Relaxed structures from a DFT study of Re on Mo's site beside an adatom of H in free-standing monolayer 2H-MoSe2

They can include metastable forms and reference structures, such as a clean host or a free molecule. Learned potentials proposed many of the starting structures, and made any amorphous part.

A slab (HMo35ReSe72, charge -1, net moment 1 μB), relaxed in HSE06:
109
Lattice="19.6876 0 0 -9.8438 17.05 0 0 0 19" pbc="T T F"
Se 3.278 1.935 7.194
Se 6.567 1.895 7.231
Se 4.917 4.746 7.246
Se -8.18 16.053 7.243
Se -4.895 16.081 7.212
Se -1.627 16.092 7.241
Se 9.848 1.892 7.25
Se 13.127 1.893 7.27
Se 16.397 1.897 7.279
Se -1.641 4.747 7.258
Se 1.621 4.72 7.261
Se 8.203 4.742 7.25
Se 11.487 4.739 7.263
Se 14.769 4.746 7.275
Se -3.281 7.586 7.275
Se -0.001 7.576 7.276
Se 3.277 7.578 7.261
Se 6.562 7.584 7.259
Se 9.845 7.584 7.268
Se 13.127 7.585 7.274
Se -4.925 10.427 7.282
Se -1.64 10.42 7.272
Se 1.643 10.419 7.267
Se 4.928 10.426 7.271
Se 8.207 10.429 7.276
Se 11.489 10.425 7.28
Se -6.58 13.261 7.306
Se -3.282 13.253 7.263
Se 0.005 13.255 7.262
Se 3.29 13.261 7.273
Se 6.582 13.276 7.284
Se 9.864 13.278 7.318
Se 1.645 16.099 7.26
Se 4.919 16.095 7.261
Se -0.029 1.787 7.37
Se 8.259 16.133 7.363
Mo 3.292 0.031 8.78
Mo 16.344 0.015 8.933
Mo 1.671 2.83 8.904
Mo 4.92 2.837 8.876
Mo 8.201 2.841 8.891
Mo 11.478 2.841 8.908
Mo 14.756 2.853 8.922
Mo 17.995 2.899 8.938
Mo -3.274 5.697 8.926
Mo -0.005 5.678 8.922
Mo 3.271 5.678 8.903
Mo 6.559 5.684 8.9
Mo 9.84 5.683 8.908
Mo 13.122 5.689 8.919
Mo -4.92 8.53 8.926
Mo -1.64 8.53 8.924
Mo 1.644 8.527 8.917
Mo 4.921 8.522 8.912
Mo 8.199 8.525 8.916
Mo 11.484 8.526 8.924
Mo -3.275 11.37 8.924
Mo 0.004 11.366 8.918
Mo 3.282 11.365 8.918
Mo 6.564 11.373 8.927
Mo 9.849 11.355 8.934
Mo 13.123 11.359 8.941
Mo -4.915 14.207 8.912
Mo -1.637 14.208 8.905
Mo 1.64 14.207 8.913
Mo 4.926 14.211 8.928
Mo -3.272 17.046 8.874
Mo -0.002 17.046 8.901
Mo 3.279 17.039 8.917
Mo -8.195 14.239 9.002
Mo 8.203 14.199 8.958
Re -9.68 16.889 9.014
Se -0.006 1.844 10.532
Se 3.289 1.852 10.533
Se 6.555 1.886 10.526
Se 9.832 1.892 10.549
Se 4.916 4.718 10.541
Se 8.195 4.728 10.548
Se -4.962 16.138 10.506
Se -1.654 16.107 10.546
Se 13.113 1.894 10.562
Se 16.382 1.901 10.584
Se 1.644 4.711 10.558
Se 11.477 4.733 10.56
Se 14.762 4.747 10.57
Se -1.64 4.761 10.601
Se -3.279 7.586 10.576
Se 0.007 7.577 10.568
Se 3.282 7.566 10.559
Se 6.557 7.568 10.559
Se 9.838 7.571 10.563
Se 13.124 7.577 10.572
Se -4.911 10.419 10.579
Se -1.634 10.425 10.573
Se 1.643 10.418 10.568
Se 4.92 10.414 10.567
Se 8.197 10.409 10.575
Se 11.484 10.408 10.588
Se 9.831 13.228 10.604
Se -6.524 13.251 10.593
Se -3.274 13.274 10.564
Se -0.001 13.265 10.561
Se 3.277 13.259 10.566
Se 6.554 13.259 10.592
Se 1.629 16.103 10.56
Se 4.898 16.096 10.592
Se 8.195 16.128 10.568
Se -8.282 15.995 10.88
H 10.296 15.413 11.806

A slab (HMo35ReSe72, charge -1, net moment 3 μB), relaxed in HSE06:
109
Lattice="19.6876 0 0 -9.8438 17.05 0 0 0 19" pbc="T T F"
Se 3.297 1.904 7.3
Se 6.567 1.893 7.288
Se 9.838 1.883 7.276
Se 13.104 1.857 7.259
Se 0.021 1.965 7.306
Se -1.624 4.735 7.327
Se 4.928 4.745 7.291
Se 8.208 4.737 7.279
Se 11.493 4.731 7.276
Se 1.652 4.764 7.307
Se 14.783 4.761 7.253
Se -3.271 7.575 7.303
Se 0.001 7.583 7.306
Se 3.282 7.589 7.296
Se 6.563 7.584 7.287
Se 9.847 7.584 7.279
Se 13.131 7.589 7.276
Se -4.918 10.42 7.29
Se -1.642 10.418 7.299
Se 1.632 10.419 7.3
Se 4.911 10.421 7.295
Se 8.193 10.428 7.294
Se 11.485 10.426 7.288
Se -6.555 13.26 7.288
Se -3.283 13.258 7.296
Se -0.008 13.254 7.297
Se 3.27 13.254 7.312
Se 6.532 13.257 7.283
Se 9.846 13.266 7.299
Se -8.205 16.108 7.318
Se -4.924 16.103 7.293
Se -1.645 16.095 7.29
Se 1.633 16.087 7.301
Se 4.902 16.073 7.287
Se 16.444 1.872 7.386
Se 8.262 16.158 7.422
Mo 8.211 2.841 8.93
Mo 11.48 2.826 8.919
Mo 4.939 2.851 8.94
Mo 14.709 2.868 8.865
Mo 3.297 5.702 8.948
Mo 6.572 5.688 8.934
Mo 9.851 5.685 8.922
Mo 13.136 5.693 8.917
Mo -4.922 8.526 8.938
Mo 4.923 8.529 8.943
Mo 8.206 8.526 8.933
Mo 11.49 8.526 8.929
Mo -6.555 11.369 8.939
Mo -3.283 11.364 8.946
Mo 6.541 11.367 8.948
Mo 9.843 11.361 8.94
Mo -8.183 14.182 8.95
Mo -4.921 14.207 8.944
Mo -1.645 14.204 8.945
Mo -3.279 17.048 8.94
Mo -0.01 17.047 8.938
Mo 3.298 0.004 8.951
Re 0.138 0.156 8.976
Mo -1.562 2.877 9.012
Mo 1.676 2.878 8.958
Mo -3.267 5.683 8.956
Mo 0.008 5.704 8.967
Mo -1.64 8.531 8.954
Mo 1.641 8.531 8.952
Mo -0.008 11.365 8.951
Mo 3.27 11.355 8.952
Mo 8.163 14.125 8.955
Mo 1.62 14.198 8.953
Mo 4.905 14.199 8.967
Mo 3.274 17.018 8.956
Mo 6.442 16.984 9.011
Se 8.287 16.11 10.524
Se 3.319 1.905 10.598
Se 6.578 1.897 10.585
Se 9.849 1.896 10.581
Se 13.132 1.894 10.568
Se 4.942 4.745 10.59
Se 8.218 4.738 10.577
Se 11.496 4.73 10.56
Se 14.759 4.717 10.569
Se -1.632 4.78 10.631
Se 1.67 4.77 10.609
Se -3.288 7.583 10.597
Se 0.004 7.597 10.609
Se 3.291 7.59 10.599
Se 6.573 7.579 10.585
Se 9.851 7.575 10.576
Se 13.124 7.572 10.58
Se -4.925 10.415 10.591
Se -1.648 10.423 10.602
Se 1.632 10.419 10.604
Se 4.916 10.413 10.6
Se 8.2 10.416 10.585
Se 11.486 10.415 10.584
Se 3.259 13.244 10.602
Se 6.539 13.241 10.63
Se 9.854 13.248 10.596
Se -6.55 13.251 10.6
Se -3.284 13.259 10.594
Se -0.015 13.257 10.604
Se -8.181 16.095 10.601
Se -4.913 16.103 10.596
Se -1.645 16.102 10.591
Se 1.617 16.097 10.598
Se 0.077 1.967 10.654
Se 4.854 16.055 10.673
Se 16.536 1.829 10.775
H 17.541 1.237 11.747

A slab (HMo35ReSe72, charge +1, net moment 1 μB), relaxed in r2SCAN+rVV10:
109
Lattice="19.822 0 0 -9.911 17.1663 0 0 0 19" pbc="T T F"
Se 0.005 1.921 7.216
Se 3.318 1.914 7.224
Se 6.618 1.91 7.234
Se 9.919 1.909 7.247
Se 1.655 4.776 7.232
Se 4.964 4.775 7.234
Se 8.267 4.772 7.244
Se -0.003 7.626 7.246
Se 3.307 7.632 7.243
Se 6.614 7.634 7.247
Se 1.655 10.492 7.25
Se -3.307 13.35 7.247
Se 0.003 13.352 7.25
Se -8.244 16.208 7.217
Se -4.946 16.21 7.232
Se -1.647 16.213 7.243
Se 13.22 1.908 7.263
Se 16.51 1.881 7.286
Se -1.657 4.753 7.257
Se 11.567 4.769 7.254
Se 14.866 4.76 7.263
Se -3.307 7.622 7.256
Se 9.914 7.631 7.254
Se 13.214 7.628 7.258
Se -4.962 10.489 7.256
Se -1.655 10.488 7.25
Se 4.961 10.495 7.255
Se 8.264 10.493 7.263
Se 11.556 10.493 7.263
Se -6.622 13.353 7.257
Se 3.314 13.356 7.262
Se 6.624 13.365 7.293
Se 9.885 13.356 7.286
Se 1.659 16.214 7.255
Se 4.977 16.219 7.292
Se 8.272 16.219 7.338
Re 0.069 0.039 8.827
Mo 3.309 0.004 8.882
Mo 6.606 0.004 8.895
Mo 9.91 0.002 8.905
Mo 13.209 0.006 8.923
Mo 18.175 2.839 8.917
Mo 1.658 2.862 8.882
Mo 4.964 2.865 8.888
Mo 8.263 2.863 8.9
Mo 11.563 2.863 8.914
Mo 14.866 2.859 8.932
Mo 0.005 5.714 8.901
Mo 3.308 5.718 8.895
Mo 6.611 5.723 8.9
Mo 9.913 5.722 8.909
Mo 13.215 5.721 8.917
Mo 16.519 5.714 8.916
Mo -1.652 8.578 8.908
Mo 1.653 8.579 8.903
Mo 4.958 8.58 8.905
Mo 8.262 8.581 8.914
Mo 11.562 8.582 8.917
Mo 14.865 8.582 8.914
Mo -3.307 11.444 8.908
Mo -0.001 11.443 8.906
Mo 3.305 11.443 8.913
Mo 6.61 11.434 8.923
Mo 9.91 11.444 8.931
Mo 13.209 11.447 8.916
Mo -4.96 14.312 8.902
Mo -1.654 14.307 8.903
Mo 1.653 14.305 8.913
Mo 4.953 14.303 8.938
Mo 11.546 14.319 8.917
Mo 8.26 14.307 8.985
Mo 6.61 17.164 8.985
Se 0.019 1.874 10.53
Se 3.314 1.912 10.542
Se -8.277 16.244 10.53
Se 6.608 1.91 10.553
Se 9.905 1.908 10.565
Se 13.203 1.913 10.584
Se 16.519 1.93 10.604
Se -1.64 4.76 10.566
Se 1.659 4.759 10.552
Se 4.959 4.766 10.553
Se 8.258 4.767 10.561
Se 11.559 4.77 10.572
Se 14.865 4.775 10.58
Se -3.301 7.627 10.57
Se 0.003 7.622 10.561
Se 3.304 7.621 10.558
Se 6.606 7.623 10.564
Se 9.911 7.624 10.572
Se 13.215 7.629 10.574
Se -4.955 10.493 10.57
Se -1.653 10.489 10.564
Se 1.648 10.484 10.564
Se 4.949 10.477 10.571
Se 8.259 10.476 10.583
Se 11.569 10.485 10.58
Se 3.291 13.343 10.581
Se 6.589 13.318 10.595
Se 9.932 13.339 10.605
Se -6.608 13.364 10.566
Se -3.308 13.356 10.561
Se -0.007 13.35 10.564
Se -4.958 16.222 10.553
Se -1.658 16.216 10.558
Se 1.637 16.212 10.571
Se 4.918 16.212 10.595
Se 8.168 16.159 10.779
H 7.175 15.582 11.784

A slab (HMo35ReSe72, charge +1, net moment 1 μB), relaxed in r2SCAN+rVV10:
109
Lattice="19.822 0 0 -9.911 17.1663 0 0 0 19" pbc="T T F"
Se 9.901 1.902 7.243
Se 13.191 1.894 7.225
Se 8.255 4.768 7.245
Se 11.56 4.77 7.239
Se 14.867 4.795 7.225
Se 9.909 7.633 7.245
Se 13.214 7.64 7.243
Se -0.012 1.893 7.308
Se 3.305 1.909 7.26
Se 6.605 1.906 7.251
Se 16.521 1.906 7.317
Se -1.646 4.742 7.296
Se 1.648 4.762 7.272
Se 4.954 4.769 7.257
Se -3.297 7.621 7.268
Se 0.001 7.618 7.275
Se 3.303 7.626 7.266
Se 6.605 7.63 7.253
Se -4.954 10.492 7.257
Se -1.649 10.487 7.266
Se 1.655 10.489 7.269
Se 4.958 10.493 7.265
Se 8.258 10.492 7.257
Se 11.563 10.493 7.251
Se 9.91 13.349 7.259
Se -6.612 13.357 7.259
Se -3.304 13.352 7.26
Se 0.005 13.351 7.266
Se 3.314 13.356 7.275
Se 6.611 13.358 7.272
Se -8.28 16.225 7.282
Se -4.963 16.214 7.259
Se -1.652 16.211 7.257
Se 1.662 16.211 7.267
Se 4.981 16.221 7.295
Se 8.266 16.23 7.308
Mo 3.299 0.004 8.923
Mo 6.603 0.003 8.913
Mo 9.91 0.004 8.913
Mo 13.225 0.004 8.928
Mo 1.665 2.854 8.932
Mo 4.96 2.861 8.915
Mo 8.258 2.861 8.905
Mo 11.553 2.858 8.895
Mo 14.814 2.891 8.851
Mo 0.004 5.712 8.94
Mo 3.307 5.715 8.923
Mo 6.609 5.721 8.91
Mo 9.909 5.723 8.899
Mo 13.212 5.732 8.895
Mo 16.52 5.711 8.929
Mo -1.652 8.58 8.927
Mo 1.655 8.579 8.926
Mo 4.96 8.581 8.919
Mo 8.261 8.582 8.91
Mo 11.562 8.584 8.905
Mo 14.863 8.582 8.913
Mo -3.305 11.444 8.918
Mo 0.001 11.444 8.925
Mo 3.309 11.444 8.926
Mo 6.614 11.445 8.923
Mo 9.914 11.441 8.915
Mo 13.21 11.446 8.913
Mo -4.96 14.308 8.917
Mo -1.653 14.306 8.918
Mo 1.655 14.306 8.926
Mo 4.966 14.307 8.94
Mo 8.272 14.297 8.931
Mo 11.557 14.308 8.922
Re -9.903 17.162 8.944
Mo 16.535 0.002 8.985
Mo 18.177 2.845 8.985
Se 0.039 1.885 10.591
Se 3.325 1.908 10.586
Se 6.615 1.91 10.57
Se 9.911 1.914 10.565
Se 13.212 1.926 10.558
Se -1.653 4.783 10.607
Se 1.664 4.765 10.592
Se 4.967 4.768 10.575
Se 8.265 4.769 10.563
Se 11.561 4.769 10.551
Se 14.849 4.761 10.558
Se -3.312 7.628 10.578
Se 0.002 7.632 10.587
Se 3.311 7.627 10.58
Se 6.614 7.626 10.571
Se 9.913 7.624 10.563
Se 13.209 7.627 10.565
Se -4.96 10.489 10.571
Se -1.655 10.491 10.581
Se 1.654 10.489 10.583
Se 4.962 10.486 10.58
Se 8.265 10.481 10.574
Se 11.565 10.483 10.57
Se -6.607 13.35 10.575
Se 3.303 13.348 10.587
Se 6.616 13.342 10.592
Se 9.921 13.333 10.586
Se -3.306 13.353 10.575
Se -0.002 13.354 10.581
Se -8.259 16.212 10.578
Se -4.953 16.213 10.575
Se -1.652 16.217 10.571
Se 1.649 16.22 10.578
Se 4.942 16.206 10.606
Se 8.298 16.19 10.591
Se 16.598 1.861 10.759
H 17.599 1.282 11.775

A slab (HMo35ReSe72, charge +1, net moment 1 μB), relaxed in r2SCAN+rVV10:
109
Lattice="19.822 0 0 -9.911 17.1663 0 0 0 19" pbc="T T F"
Se 13.208 1.912 7.248
Se 16.519 1.939 7.235
Se 4.939 16.2 7.238
Se 0.007 1.868 7.331
Se 3.305 1.907 7.296
Se 6.601 1.909 7.28
Se 9.902 1.91 7.259
Se -1.642 4.758 7.283
Se 1.653 4.752 7.298
Se 4.955 4.768 7.287
Se 8.254 4.773 7.273
Se 11.556 4.777 7.259
Se 14.863 4.784 7.254
Se -3.301 7.63 7.274
Se 0.005 7.622 7.285
Se 3.307 7.624 7.29
Se 6.608 7.632 7.286
Se 9.907 7.636 7.278
Se 13.212 7.639 7.269
Se -4.961 10.496 7.283
Se -1.652 10.489 7.279
Se 1.658 10.487 7.283
Se 4.967 10.493 7.294
Se 8.261 10.494 7.296
Se 11.56 10.496 7.289
Se -0.001 13.349 7.274
Se 3.315 13.348 7.282
Se -6.618 13.359 7.299
Se -3.311 13.353 7.284
Se 6.635 13.361 7.316
Se 9.904 13.357 7.32
Se -8.282 16.224 7.336
Se -4.964 16.214 7.29
Se -1.661 16.212 7.273
Se 1.642 16.209 7.258
Se 8.285 16.218 7.356
Mo 6.605 0.003 8.939
Mo 9.909 0.004 8.92
Mo 13.211 0.001 8.907
Mo 16.468 0.033 8.865
Mo 18.169 2.85 8.945
Mo 4.959 2.863 8.949
Mo 8.26 2.863 8.929
Mo 11.558 2.865 8.911
Mo 14.86 2.874 8.905
Mo 0 5.715 8.946
Mo 3.306 5.715 8.95
Mo 6.609 5.722 8.941
Mo 9.91 5.723 8.928
Mo 13.212 5.726 8.919
Mo 16.516 5.716 8.927
Mo -1.651 8.579 8.936
Mo 1.653 8.579 8.944
Mo 4.959 8.581 8.948
Mo 8.261 8.582 8.946
Mo 11.563 8.582 8.937
Mo 14.865 8.582 8.932
Mo -6.61 11.446 8.95
Mo -3.305 11.444 8.939
Mo 0.001 11.444 8.936
Mo 3.307 11.444 8.943
Mo -1.652 14.307 8.933
Mo 1.653 14.309 8.927
Mo 4.966 14.311 8.945
Mo 3.312 0.007 8.96
Mo 1.657 2.847 8.966
Mo 6.616 11.447 8.962
Mo 9.915 11.435 8.96
Mo -8.258 14.306 8.974
Mo -4.959 14.308 8.95
Mo 8.275 14.307 9.008
Re -9.899 17.157 9.009
Se -0.008 1.911 10.618
Se 3.322 1.914 10.623
Se 6.62 1.91 10.598
Se 9.918 1.91 10.579
Se 13.21 1.912 10.561
Se 16.49 1.905 10.571
Se -1.662 4.766 10.596
Se 1.652 4.769 10.611
Se 4.964 4.771 10.606
Se 8.267 4.767 10.591
Se 11.565 4.765 10.577
Se 14.857 4.767 10.577
Se -3.306 7.623 10.588
Se -0.003 7.628 10.6
Se 3.304 7.628 10.604
Se 6.61 7.625 10.604
Se 9.916 7.621 10.596
Se 13.216 7.622 10.588
Se -4.951 10.484 10.597
Se -1.65 10.489 10.594
Se 1.651 10.492 10.598
Se 4.952 10.488 10.607
Se 8.262 10.477 10.617
Se 11.572 10.474 10.609
Se -6.596 13.345 10.619
Se 6.589 13.348 10.627
Se 9.93 13.318 10.635
Se -3.296 13.35 10.598
Se 0.004 13.356 10.588
Se 3.3 13.36 10.593
Se -8.234 16.221 10.62
Se -4.939 16.213 10.611
Se -1.643 16.216 10.588
Se 1.654 16.222 10.576
Se 4.956 16.232 10.573
Se 8.358 16.183 10.756
H 9.389 15.643 11.765

A slab (HMo35ReSe72, charge +1, net moment 1 μB), relaxed in HSE06:
109
Lattice="19.6876 0 0 -9.8438 17.05 0 0 0 19" pbc="T T F"
Se 0.002 1.913 7.218
Se 3.294 1.901 7.226
Se 6.574 1.897 7.236
Se 1.643 4.746 7.234
Se 4.931 4.744 7.236
Se 8.211 4.74 7.247
Se -0.003 7.576 7.249
Se 3.285 7.582 7.245
Se -3.284 13.259 7.249
Se -8.186 16.095 7.219
Se -4.911 16.099 7.233
Se -1.635 16.103 7.245
Se 9.853 1.897 7.251
Se 13.131 1.895 7.269
Se 16.397 1.866 7.294
Se -1.647 4.722 7.261
Se 11.489 4.737 7.259
Se 14.765 4.727 7.268
Se -3.285 7.571 7.259
Se 6.569 7.584 7.251
Se 9.847 7.58 7.258
Se 13.124 7.576 7.262
Se -4.929 10.418 7.259
Se -1.643 10.417 7.253
Se 1.644 10.422 7.253
Se 4.928 10.425 7.26
Se 8.208 10.424 7.269
Se 11.477 10.422 7.269
Se -6.578 13.262 7.261
Se 0.004 13.262 7.253
Se 3.291 13.266 7.267
Se 6.579 13.277 7.302
Se 9.815 13.267 7.294
Se 1.65 16.104 7.26
Se 4.945 16.109 7.302
Se 8.211 16.107 7.343
Re 0.068 0.039 8.822
Mo 3.288 0.001 8.877
Mo 6.562 0.004 8.889
Mo 9.843 0.002 8.902
Mo 13.119 0.006 8.923
Mo 1.645 2.845 8.877
Mo 4.93 2.846 8.882
Mo 8.206 2.843 8.895
Mo 11.485 2.844 8.912
Mo 14.765 2.84 8.931
Mo 18.05 2.822 8.917
Mo 0.005 5.677 8.897
Mo 3.285 5.68 8.889
Mo 6.566 5.684 8.895
Mo 9.846 5.684 8.906
Mo 13.125 5.683 8.914
Mo 16.407 5.677 8.913
Mo -4.923 8.524 8.911
Mo -1.641 8.521 8.904
Mo 1.641 8.522 8.898
Mo 4.924 8.523 8.902
Mo 8.206 8.523 8.912
Mo 11.484 8.524 8.914
Mo -3.285 11.367 8.904
Mo -0.001 11.366 8.902
Mo 3.282 11.366 8.911
Mo 6.565 11.357 8.923
Mo 9.843 11.367 8.931
Mo 13.121 11.369 8.913
Mo -4.925 14.215 8.897
Mo -1.643 14.21 8.898
Mo 1.641 14.208 8.911
Mo 4.917 14.205 8.939
Mo 11.469 14.219 8.917
Mo 8.203 14.211 8.99
Mo 6.566 17.047 8.99
Se 0.02 1.866 10.52
Se 3.291 1.899 10.528
Se 6.562 1.898 10.54
Se 1.649 4.729 10.54
Se 4.925 4.733 10.541
Se 8.201 4.734 10.55
Se 0.003 7.572 10.549
Se 3.281 7.57 10.547
Se -3.284 13.266 10.549
Se -8.218 16.134 10.52
Se -4.923 16.112 10.541
Se -1.647 16.106 10.546
Se 9.837 1.896 10.554
Se 13.113 1.901 10.576
Se 16.408 1.921 10.597
Se -1.629 4.732 10.557
Se 11.48 4.738 10.562
Se 14.764 4.745 10.571
Se -3.278 7.577 10.56
Se 6.561 7.57 10.554
Se 9.844 7.572 10.562
Se 13.126 7.578 10.564
Se -4.92 10.422 10.56
Se -1.642 10.418 10.553
Se 1.636 10.413 10.553
Se 4.914 10.405 10.562
Se 8.203 10.404 10.576
Se 11.492 10.413 10.571
Se 6.54 13.225 10.588
Se 9.868 13.248 10.598
Se -6.56 13.272 10.557
Se -0.008 13.26 10.553
Se 3.265 13.251 10.573
Se 1.624 16.102 10.562
Se 4.881 16.101 10.588
Se 8.102 16.044 10.787
H 7.113 15.473 11.782

A slab (HMo35ReSe72, charge +1, net moment 1 μB), relaxed in HSE06:
109
Lattice="19.6876 0 0 -9.8438 17.05 0 0 0 19" pbc="T T F"
Se 13.097 1.875 7.23
Se 11.482 4.738 7.248
Se 14.768 4.77 7.229
Se -0.015 1.885 7.318
Se 3.282 1.897 7.268
Se 6.56 1.893 7.259
Se 9.833 1.888 7.251
Se 16.409 1.892 7.328
Se -1.634 4.71 7.309
Se 1.637 4.732 7.281
Se 4.92 4.737 7.265
Se 8.199 4.736 7.253
Se -3.273 7.572 7.278
Se 0.001 7.568 7.285
Se 3.281 7.575 7.275
Se 6.561 7.579 7.262
Se 9.842 7.582 7.253
Se 13.125 7.591 7.251
Se -4.92 10.421 7.267
Se -1.637 10.416 7.277
Se 1.643 10.418 7.279
Se 4.924 10.421 7.275
Se 8.202 10.421 7.266
Se 11.484 10.423 7.26
Se -6.567 13.266 7.268
Se -3.281 13.261 7.27
Se 0.004 13.26 7.277
Se 3.29 13.265 7.286
Se 6.564 13.266 7.282
Se 9.842 13.26 7.269
Se -8.223 16.114 7.288
Se -4.928 16.104 7.267
Se -1.641 16.1 7.267
Se 1.65 16.098 7.278
Se 4.948 16.11 7.309
Se 8.204 16.12 7.319
Mo 14.708 2.875 8.843
Mo 3.275 0.003 8.924
Mo 6.558 0.002 8.915
Mo 9.842 0.003 8.915
Mo 13.135 -0.001 8.933
Mo 1.653 2.837 8.934
Mo 4.926 2.841 8.916
Mo 8.201 2.841 8.906
Mo 11.474 2.837 8.895
Mo -3.276 5.676 8.932
Mo 0.005 5.675 8.943
Mo 3.284 5.678 8.925
Mo 6.565 5.683 8.911
Mo 9.842 5.684 8.9
Mo 13.124 5.695 8.895
Mo -1.64 8.524 8.93
Mo 1.644 8.522 8.929
Mo 4.926 8.522 8.921
Mo 8.205 8.523 8.911
Mo 11.483 8.527 8.906
Mo 14.762 8.525 8.915
Mo -3.283 11.367 8.921
Mo 0.001 11.366 8.928
Mo 3.286 11.365 8.93
Mo 6.569 11.367 8.926
Mo 9.846 11.364 8.917
Mo 13.121 11.369 8.915
Mo -4.926 14.211 8.918
Mo -1.642 14.209 8.921
Mo 1.642 14.208 8.931
Mo 4.932 14.208 8.944
Mo 8.213 14.2 8.935
Mo 11.479 14.212 8.924
Re -9.835 17.045 8.946
Mo 16.423 0 8.992
Mo -1.633 2.827 8.992
Se 11.484 4.736 10.542
Se 0.042 1.875 10.587
Se 3.303 1.895 10.579
Se 6.57 1.897 10.564
Se 9.843 1.901 10.559
Se 13.123 1.914 10.551
Se 1.655 4.735 10.588
Se 4.934 4.735 10.568
Se 8.209 4.736 10.557
Se 14.748 4.728 10.55
Se -1.642 4.756 10.603
Se -3.29 7.58 10.574
Se 0.003 7.582 10.584
Se 3.289 7.575 10.575
Se 6.57 7.573 10.566
Se 9.847 7.572 10.557
Se 13.119 7.575 10.559
Se -4.927 10.418 10.567
Se -1.644 10.421 10.577
Se 1.642 10.418 10.579
Se 4.928 10.413 10.576
Se 8.21 10.409 10.569
Se 11.486 10.412 10.565
Se 6.571 13.249 10.589
Se 9.854 13.242 10.58
Se -6.562 13.259 10.569
Se -3.284 13.262 10.571
Se -0.004 13.263 10.578
Se 3.279 13.256 10.584
Se -8.2 16.101 10.574
Se -4.92 16.103 10.569
Se -1.642 16.108 10.567
Se 1.635 16.109 10.575
Se 4.904 16.094 10.604
Se 8.241 16.076 10.587
Se 16.497 1.842 10.774
H 17.496 1.267 11.771

A slab (HMo35ReSe72, charge +2), relaxed in r2SCAN+rVV10:
109
Lattice="19.822 0 0 -9.911 17.1663 0 0 0 19" pbc="T T F"
Se 3.314 1.918 7.741
Se 6.616 1.917 7.739
Se 1.658 4.766 7.745
Se 4.965 4.775 7.737
Se 8.265 4.775 7.74
Se -3.299 7.625 7.747
Se 0.007 7.628 7.743
Se 3.313 7.631 7.742
Se 6.614 7.633 7.74
Se 9.915 7.632 7.741
Se 13.218 7.631 7.743
Se -4.953 10.495 7.742
Se -1.644 10.494 7.743
Se 1.663 10.495 7.746
Se 8.262 10.494 7.749
Se 11.565 10.492 7.742
Se -6.609 13.362 7.744
Se -3.298 13.36 7.742
Se -4.955 16.222 7.74
Se -1.646 16.223 7.745
Se 0.004 1.891 7.776
Se 9.919 1.917 7.751
Se 13.22 1.909 7.779
Se 16.516 1.899 7.801
Se -1.645 4.758 7.759
Se 11.566 4.77 7.75
Se 14.868 4.767 7.76
Se 4.967 10.496 7.753
Se 0.015 13.362 7.753
Se 3.324 13.363 7.773
Se 6.613 13.363 7.776
Se 9.911 13.352 7.754
Se -8.273 16.23 7.767
Se 1.666 16.227 7.77
Se 4.965 16.222 7.822
Se 8.266 16.232 7.818
Re 0.019 0.012 9.432
Mo 3.308 0.013 9.404
Mo 6.606 0.012 9.399
Mo 9.908 0.013 9.413
Mo -1.636 2.859 9.435
Mo 1.663 2.86 9.412
Mo 4.965 2.87 9.399
Mo 8.262 2.87 9.403
Mo 11.562 2.871 9.421
Mo 14.863 2.876 9.44
Mo -3.299 5.72 9.413
Mo 0.011 5.721 9.406
Mo 3.313 5.72 9.4
Mo 6.613 5.727 9.399
Mo 9.913 5.728 9.403
Mo 13.214 5.729 9.41
Mo -4.953 8.586 9.401
Mo -1.645 8.584 9.401
Mo 1.66 8.582 9.401
Mo 4.965 8.582 9.403
Mo 8.265 8.584 9.403
Mo 11.566 8.586 9.401
Mo 0.008 11.448 9.404
Mo 3.313 11.44 9.414
Mo 6.619 11.446 9.421
Mo 9.918 11.442 9.408
Mo -6.608 11.451 9.4
Mo -3.3 11.45 9.398
Mo -8.26 14.314 9.411
Mo -4.955 14.315 9.399
Mo -1.648 14.314 9.403
Mo 1.66 14.314 9.422
Mo 8.276 14.299 9.435
Mo 13.207 0.018 9.455
Mo 16.522 0.011 9.495
Mo 4.971 14.297 9.456
Se 0.03 1.903 11.077
Se 3.326 1.919 11.067
Se 6.612 1.917 11.061
Se 9.901 1.921 11.073
Se 13.198 1.938 11.101
Se 16.525 2.004 11.118
Se -1.634 4.789 11.076
Se 1.666 4.774 11.065
Se 4.966 4.775 11.06
Se 8.261 4.777 11.062
Se 11.557 4.786 11.071
Se 14.861 4.799 11.082
Se -3.298 7.639 11.062
Se 0.008 7.634 11.061
Se 3.312 7.628 11.059
Se 6.615 7.628 11.062
Se 9.916 7.633 11.062
Se 13.217 7.641 11.064
Se -4.952 10.496 11.057
Se -1.649 10.494 11.058
Se 1.653 10.484 11.064
Se 4.963 10.479 11.071
Se 8.272 10.479 11.07
Se 11.573 10.488 11.063
Se 3.291 13.324 11.088
Se 6.63 13.33 11.1
Se 9.935 13.333 11.081
Se -6.599 13.356 11.062
Se -3.302 13.357 11.058
Se -0.004 13.352 11.067
Se -8.241 16.224 11.062
Se -4.949 16.22 11.06
Se -1.661 16.22 11.063
Se 1.615 16.218 11.089
Se 8.351 16.191 11.087
Se 4.807 16.13 11.189
H 6.212 17.049 11.263
